Relaxed structures: In0.5625Ga0.4375As/In0.8125Ga0.1875As0.5P0.5 on InP(001)

Each layer is strained to the substrate's lattice, and an alloy is one quasirandom cell.

A superlattice of the two layers (As36Ga15In33P12), relaxed in r2SCAN:
96
Lattice="8.3226 0 0 0 8.3226 0 0 0 35.4648" pbc="T T T"
Ga 4.176 4.19 0.801
In 8.307 4.218 0.763
In 4.186 8.302 0.822
In 8.293 8.261 0.84
As 2.165 4.248 2.213
As 6.159 4.17 2.28
As 2.082 8.221 2.372
As 6.235 8.32 2.456
Ga 6.228 2.142 3.732
Ga 2.1 6.179 3.72
Ga 6.22 6.187 3.727
In 2.088 2.128 3.756
As 4.162 6.145 5.1
As 8.319 6.134 5.071
As 4.274 2.176 5.205
As 8.206 2.183 5.19
Ga 4.197 4.197 6.595
Ga 8.283 4.199 6.591
In 4.198 8.287 6.609
In 8.277 8.282 6.612
As 2.082 4.166 7.899
As 6.237 4.266 8.022
As 2.088 0.008 8.111
As 6.224 8.216 8.233
In 6.219 2.14 9.592
In 2.109 2.154 9.584
In 2.107 6.181 9.577
Ga 6.224 6.178 9.583
As 8.219 6.202 10.989
As 0.005 2.096 11.11
As 4.272 6.128 11.09
As 4.163 2.193 11.214
Ga 4.209 4.201 12.629
In 8.284 4.19 12.637
In 4.198 8.284 12.617
In 8.282 8.272 12.58
As 2.183 4.27 14.029
As 2.06 8.201 14.121
As 6.26 0.001 14.234
As 6.147 4.16 14.162
In 2.089 2.105 15.513
Ga 2.084 6.202 15.534
Ga 6.233 6.222 15.549
Ga 6.231 2.098 15.566
As 8.319 6.134 16.91
As 4.157 6.259 16.886
As 4.246 2.052 16.989
As 8.235 2.181 16.993
Ga 8.265 4.182 18.424
In 8.312 8.295 18.427
In 4.209 4.192 18.463
In 4.17 8.28 18.546
As 1.966 4.181 19.846
P 6.357 4.194 19.845
P 2.035 8.291 19.951
P 6.287 8.29 19.961
In 6.298 2.114 21.328
In 2.03 2.063 21.386
In 6.323 6.206 21.416
In 1.997 6.247 21.479
As 4.183 2.074 22.854
As 4.19 6.259 22.921
As 8.305 2.167 22.996
P 8.288 6.156 23.033
In 4.186 4.14 24.429
Ga 8.296 4.197 24.393
In 8.264 8.295 24.443
In 4.244 0.036 24.494
As 1.967 4.18 25.817
As 6.355 4.084 25.914
As 2.065 8.308 25.943
P 6.287 0.097 26.036
In 1.989 2.124 27.414
Ga 6.342 2.074 27.377
In 6.281 6.259 27.414
In 2.034 6.2 27.469
As 4.273 2.092 28.729
P 4.174 6.241 28.832
P 8.209 2.163 28.881
P 8.298 6.163 28.975
In 8.298 0.024 30.34
Ga 8.241 4.145 30.256
In 4.229 4.182 30.291
In 4.175 8.31 30.297
As 1.968 4.147 31.649
P 6.353 4.165 31.705
P 2.095 0.007 31.771
P 6.218 0.002 31.806
In 2.089 2.075 33.244
In 6.239 2.112 33.223
In 2.037 6.243 33.241
In 6.289 6.216 33.222
P 8.31 6.265 34.739
As 8.319 2.055 34.782
As 4.169 2.186 34.838
As 4.178 6.142 34.778
